Relaxed structures: Im-3m Li(110) on C2/m Ti8Se3(001)

5 cells of Li(110) on 1 of Ti8Se3(001), with [001] along [010]; the film is strained by +3.5% and −1.3% in the plane and +0.4% along its normal. The learned potential PET-MAD placed the film on the substrate, for up to three pairs of terminations. DFT then relaxed up to 6 Å on each side of the interface, with the rest of the substrate held and the rest of the film rigid, and the same atoms of each slab alone.

The interface (25 Li, 12 Se and 32 Ti atoms), relaxed in r2SCAN+rVV10:
69
Lattice="3.4287 0 0 1.7143 12.7163 0 0 0 40.32" pbc="T T F"
Se 3.425 7.343 6.8
Ti 1.711 9.231 7.041
Se 1.714 4.068 7.053
Ti 1.72 1.637 7.666
Ti 3.425 11.416 7.732
Ti 1.711 6.268 8.445
Ti 3.43 3.529 8.888
Ti 3.426 8.559 9.128
Ti 3.43 0.319 9.331
Se 1.713 10.407 9.363
Se 1.714 4.555 10.562
Ti 1.717 1.847 10.669
Ti 3.426 6.392 10.834
Ti 3.427 11.407 11.051
Ti 1.712 8.626 11.401
Ti 3.429 3.524 12.102
Ti 3.429 0.612 12.489
Se 1.714 10.726 12.868
Se 3.429 7.699 13.121
Ti 1.714 5.704 13.191
Ti 1.714 2.366 14.031
Se 3.429 4.277 14.606
Ti 3.429 11.616 14.636
Ti 1.714 8.928 14.703
Se 3.429 0.815 15.193
Ti 3.429 6.777 15.6
Ti 1.714 4.626 16.52
Ti 3.429 9.377 16.806
Ti 1.714 11.629 17.007
Ti 1.714 1.199 17.105
Se 3.43 3.061 17.679
Ti 1.715 7.204 17.654
Se 1.714 9.646 18.75
Ti 3.432 5.529 18.872
Ti 3.428 1.097 19.443
Ti 3.43 11.505 19.381
Ti 1.717 3.354 19.596
Ti 3.426 8.122 19.989
Ti 1.715 5.801 20.958
Se 1.709 11.996 21.321
Ti 3.434 3.522 21.638
Ti 1.723 1.275 21.717
Se 1.712 8.302 21.992
Ti 3.415 10.28 22.182
Li 3.482 6.886 23.328
Li 4.887 12.242 23.838
Li 1.887 4.537 23.918
Li 0.438 2.159 24.174
Li 1.776 9.171 24.368
Li 2.653 11.301 26.142
Li 2.159 6.415 26.245
Li 2.203 1.254 26.416
Li 3.843 3.93 26.52
Li 3.84 8.752 26.643
Li 0.48 1.316 28.888
Li 2.195 3.859 28.888
Li 3.909 6.403 28.888
Li 2.195 8.946 28.888
Li 3.909 11.489 28.888
Li 2.194 1.298 31.314
Li 3.909 3.841 31.314
Li 2.194 6.385 31.314
Li 3.909 8.928 31.314
Li 2.194 11.471 31.314
Li 0.477 1.312 33.686
Li 2.192 3.855 33.686
Li 3.906 6.399 33.686
Li 2.192 8.942 33.686
Li 3.906 11.485 33.686

The slab of C2/m Ti8Se3(001) alone (12 Se and 32 Ti atoms), relaxed in r2SCAN+rVV10:
44
Lattice="3.4287 0 0 1.7143 12.7163 0 0 0 28.8" pbc="T T F"
Se 3.425 7.343 6.809
Se 1.714 4.068 7.063
Ti 1.711 9.231 7.051
Ti 1.72 1.637 7.676
Ti 3.425 11.416 7.742
Ti 1.711 6.268 8.454
Ti 3.43 3.529 8.897
Ti 3.426 8.559 9.137
Ti 3.43 0.319 9.34
Se 1.713 10.407 9.373
Se 1.714 4.555 10.572
Ti 1.717 1.847 10.679
Ti 3.426 6.392 10.844
Ti 3.427 11.407 11.061
Ti 1.712 8.626 11.411
Ti 3.429 3.524 12.111
Ti 3.429 0.612 12.498
Se 1.714 10.726 12.878
Se 3.429 7.699 13.13
Ti 1.714 5.704 13.2
Ti 1.714 2.366 14.041
Se 3.429 4.277 14.615
Ti 3.429 11.616 14.646
Ti 1.714 8.928 14.713
Se 3.429 0.815 15.203
Ti 3.429 6.777 15.609
Ti 1.714 4.626 16.53
Ti 3.429 9.377 16.815
Ti 1.714 11.629 17.017
Ti 1.714 1.2 17.122
Se 3.429 3.062 17.702
Ti 1.714 7.2 17.661
Se 1.714 9.643 18.739
Ti 3.429 5.532 18.885
Ti 3.429 11.478 19.437
Ti 3.429 1.092 19.464
Ti 1.714 3.371 19.63
Ti 3.429 8.133 20.018
Ti 1.714 5.832 20.924
Se 1.714 12.014 21.432
Ti 1.715 1.331 21.612
Ti 3.429 3.582 21.67
Ti 3.429 10.139 21.891
Se 1.714 8.229 22.062

The strained slab of Im-3m Li(110) alone (25 Li atoms), relaxed in r2SCAN+rVV10:
25
Lattice="3.4287 0 0 1.7143 12.7163 0 0 0 23.04" pbc="T T F"
Li 0.462 1.628 6.739
Li 3.889 6.723 6.709
Li 2.179 4.17 6.75
Li 2.17 9.276 6.752
Li 3.883 11.808 6.763
Li 2.182 1.312 9.114
Li 3.897 3.848 9.116
Li 2.18 6.385 9.086
Li 3.891 8.939 9.106
Li 2.178 11.473 9.124
Li 0.465 1.327 11.532
Li 2.18 3.871 11.532
Li 3.894 6.414 11.532
Li 2.18 8.957 11.532
Li 3.894 11.501 11.532
Li 2.179 1.31 13.959
Li 3.894 3.853 13.959
Li 2.179 6.396 13.959
Li 3.894 8.94 13.959
Li 2.179 11.483 13.959
Li 0.462 1.323 16.331
Li 2.177 3.867 16.331
Li 3.891 6.41 16.331
Li 2.177 8.953 16.331
Li 3.891 11.497 16.331

The interface (25 Li, 12 Se and 32 Ti atoms), relaxed in r2SCAN+rVV10:
69
Lattice="3.4287 0 0 1.7143 12.7163 0 0 0 40.32" pbc="T T F"
Se 1.71 6.778 6.85
Ti 3.425 4.858 6.989
Ti 3.421 11.392 7.153
Ti 3.426 0.972 7.301
Se 1.712 2.978 7.379
Ti 1.709 9.156 7.93
Ti 3.427 6.845 8.875
Ti 1.716 11.646 9.226
Ti 1.714 1.2 9.414
Ti 3.429 3.489 9.429
Ti 3.429 9.481 10.006
Se 1.714 5.331 10.11
Se 3.429 11.919 11.13
Ti 1.713 7.758 11.169
Ti 3.429 1.075 11.69
Ti 1.714 3.363 11.82
Ti 3.429 5.615 12.021
Ti 1.714 10.366 12.307
Ti 3.429 8.215 13.227
Se 1.714 1.461 13.634
Ti 1.714 6.064 14.124
Ti 3.429 3.376 14.191
Se 3.429 10.715 14.222
Ti 1.714 12.626 14.796
Ti 1.714 9.288 15.636
Se 3.429 7.293 15.706
Se 1.714 4.266 15.959
Ti 1.714 1.664 16.339
Ti 3.429 11.467 16.726
Ti 1.714 6.367 17.474
Ti 3.429 3.598 17.77
Ti 3.427 8.59 17.971
Ti 3.429 0.34 18.18
Se 1.714 10.42 18.265
Ti 1.712 1.899 19.401
Se 1.717 4.503 19.51
Ti 3.431 6.371 19.71
Ti 3.428 11.412 19.989
Ti 1.713 8.635 20.257
Ti 3.428 0.66 21.097
Ti 3.433 3.495 21.211
Ti 1.712 5.697 21.813
Se 1.716 10.776 21.802
Se 3.427 7.632 22.056
Li 3.432 11.715 23.387
Li 1.715 8.827 23.566
Li 1.73 3.646 23.747
Li 3.454 1.395 24.021
Li 3.432 6.133 24.177
Li 1.725 11.454 26.149
Li 3.441 3.851 26.3
Li 3.439 8.9 26.28
Li 1.732 1.246 26.407
Li 1.723 6.413 26.485
Li 3.443 1.385 28.82
Li 1.729 3.929 28.82
Li 3.443 6.472 28.82
Li 1.729 9.015 28.82
Li 3.443 11.559 28.82
Li 1.729 1.368 31.247
Li 3.443 3.911 31.247
Li 1.729 6.454 31.247
Li 3.443 8.997 31.247
Li 1.729 11.541 31.247
Li 3.441 1.381 33.618
Li 1.726 3.925 33.618
Li 3.441 6.468 33.618
Li 1.726 9.011 33.618
Li 3.441 11.555 33.618

The slab of C2/m Ti8Se3(001) alone (12 Se and 32 Ti atoms), relaxed in r2SCAN+rVV10:
44
Lattice="3.4287 0 0 1.7143 12.7163 0 0 0 28.8" pbc="T T F"
Se 1.71 6.778 6.811
Ti 3.425 4.858 6.95
Ti 3.421 11.392 7.114
Ti 3.426 0.972 7.262
Se 1.712 2.978 7.34
Ti 1.709 9.156 7.891
Ti 3.427 6.845 8.836
Ti 1.716 11.646 9.187
Ti 1.714 1.2 9.375
Ti 3.429 3.489 9.39
Ti 3.429 9.481 9.967
Se 1.714 5.331 10.07
Ti 1.713 7.758 11.13
Se 3.429 11.919 11.091
Ti 3.429 1.075 11.651
Ti 1.714 3.363 11.781
Ti 3.429 5.615 11.983
Ti 1.714 10.366 12.268
Ti 3.429 8.215 13.188
Se 1.714 1.461 13.595
Ti 1.714 6.064 14.085
Ti 3.429 3.376 14.152
Se 3.429 10.715 14.183
Ti 1.714 12.626 14.757
Ti 1.714 9.288 15.597
Se 3.429 7.293 15.667
Se 1.714 4.266 15.92
Ti 1.714 1.664 16.3
Ti 3.429 11.467 16.687
Ti 1.714 6.365 17.432
Ti 3.429 3.594 17.731
Ti 3.429 8.575 17.948
Ti 3.428 0.349 18.17
Se 1.715 10.402 18.209
Ti 1.714 1.911 19.429
Se 1.714 4.513 19.454
Ti 3.429 6.353 19.693
Ti 3.429 11.377 19.9
Ti 1.715 8.664 20.294
Ti 3.427 0.528 21.095
Ti 3.43 3.494 21.082
Ti 1.714 5.69 21.771
Se 1.715 10.825 21.75
Se 3.429 7.609 22.019

The interface (25 Li, 12 Se and 32 Ti atoms), relaxed in r2SCAN+rVV10:
69
Lattice="3.4287 0 0 1.7143 12.7163 0 0 0 40.32" pbc="T T F"
Se 1.716 4.22 6.53
Ti 1.715 1.72 7.091
Ti 3.426 11.645 7.238
Ti 1.709 6.259 8.06
Ti 3.431 3.554 8.359
Ti 3.424 8.536 8.497
Ti 3.43 0.354 8.723
Se 1.712 10.424 8.705
Ti 1.718 1.832 10.095
Se 1.716 4.532 10.055
Ti 3.429 6.397 10.251
Ti 3.427 11.411 10.441
Ti 1.714 8.636 10.757
Ti 3.431 3.516 11.565
Ti 3.429 0.612 11.9
Se 1.714 10.726 12.279
Se 3.429 7.699 12.532
Ti 1.714 5.704 12.602
Ti 1.714 2.366 13.443
Se 3.429 4.277 14.017
Ti 3.429 11.616 14.047
Ti 1.714 8.928 14.114
Se 3.429 0.815 14.604
Ti 3.429 6.777 15.011
Ti 1.714 4.626 15.932
Ti 3.429 9.377 16.217
Ti 1.714 11.629 16.419
Ti 1.714 1.2 16.549
Ti 1.714 7.192 17.059
Se 3.429 3.065 17.152
Se 1.714 9.653 18.154
Ti 3.429 5.504 18.277
Ti 3.429 1.04 18.827
Ti 3.429 11.494 18.799
Ti 1.714 3.302 19.07
Ti 3.427 8.155 19.397
Ti 1.715 6.004 20.341
Se 1.714 11.995 20.756
Ti 1.715 1.286 21.022
Ti 3.428 3.708 21.168
Se 1.711 8.496 21.364
Ti 3.427 10.375 21.776
Ti 3.424 6.848 22.366
Se 1.713 4.907 22.817
Li 3.426 0.051 23.277
Li 1.712 2.488 23.778
Li 1.71 8.787 23.914
Li 3.424 10.888 24.563
Li 3.43 4.997 24.652
Li 3.424 7.861 26.298
Li 1.707 0.392 26.439
Li 3.421 2.856 26.678
Li 1.71 5.395 26.925
Li 1.71 10.418 26.854
Li 3.425 0.42 29.14
Li 1.711 2.963 29.14
Li 3.425 5.506 29.14
Li 1.711 8.049 29.14
Li 3.425 10.593 29.14
Li 1.71 0.402 31.566
Li 3.425 2.945 31.566
Li 1.71 5.488 31.566
Li 3.425 8.032 31.566
Li 1.71 10.575 31.566
Li 3.422 0.416 33.938
Li 1.708 2.959 33.938
Li 3.422 5.502 33.938
Li 1.708 8.045 33.938
Li 3.422 10.589 33.938

The slab of C2/m Ti8Se3(001) alone (12 Se and 32 Ti atoms), relaxed in r2SCAN+rVV10:
44
Lattice="3.4287 0 0 1.7143 12.7163 0 0 0 30.24" pbc="T T F"
Se 1.716 4.22 6.998
Ti 1.715 1.72 7.56
Ti 3.426 11.645 7.706
Ti 1.709 6.259 8.528
Ti 3.431 3.554 8.827
Ti 3.424 8.536 8.965
Ti 3.43 0.354 9.192
Se 1.712 10.424 9.173
Se 1.716 4.532 10.523
Ti 1.718 1.832 10.563
Ti 3.429 6.397 10.719
Ti 3.427 11.411 10.909
Ti 1.714 8.636 11.225
Ti 3.431 3.516 12.033
Ti 3.429 0.612 12.368
Se 1.714 10.726 12.748
Se 3.429 7.699 13.001
Ti 1.714 5.704 13.07
Ti 1.714 2.366 13.911
Se 3.429 4.277 14.485
Ti 3.429 11.616 14.516
Ti 1.714 8.928 14.583
Se 3.429 0.815 15.073
Ti 3.429 6.777 15.479
Ti 1.714 4.626 16.4
Ti 3.429 9.377 16.685
Ti 1.714 11.629 16.887
Ti 1.714 1.2 17.017
Ti 1.714 7.192 17.527
Se 3.429 3.065 17.62
Se 1.714 9.65 18.613
Ti 3.429 5.489 18.756
Ti 3.429 1.071 19.331
Ti 3.429 11.485 19.333
Ti 1.715 3.331 19.511
Ti 3.429 8.198 19.92
Ti 1.715 6.002 20.813
Se 1.714 12.091 21.326
Ti 1.714 1.375 21.439
Ti 3.429 3.802 21.575
Ti 3.428 10.293 21.865
Se 1.715 8.407 21.954
Ti 3.429 6.647 22.785
Se 1.714 4.805 23.286
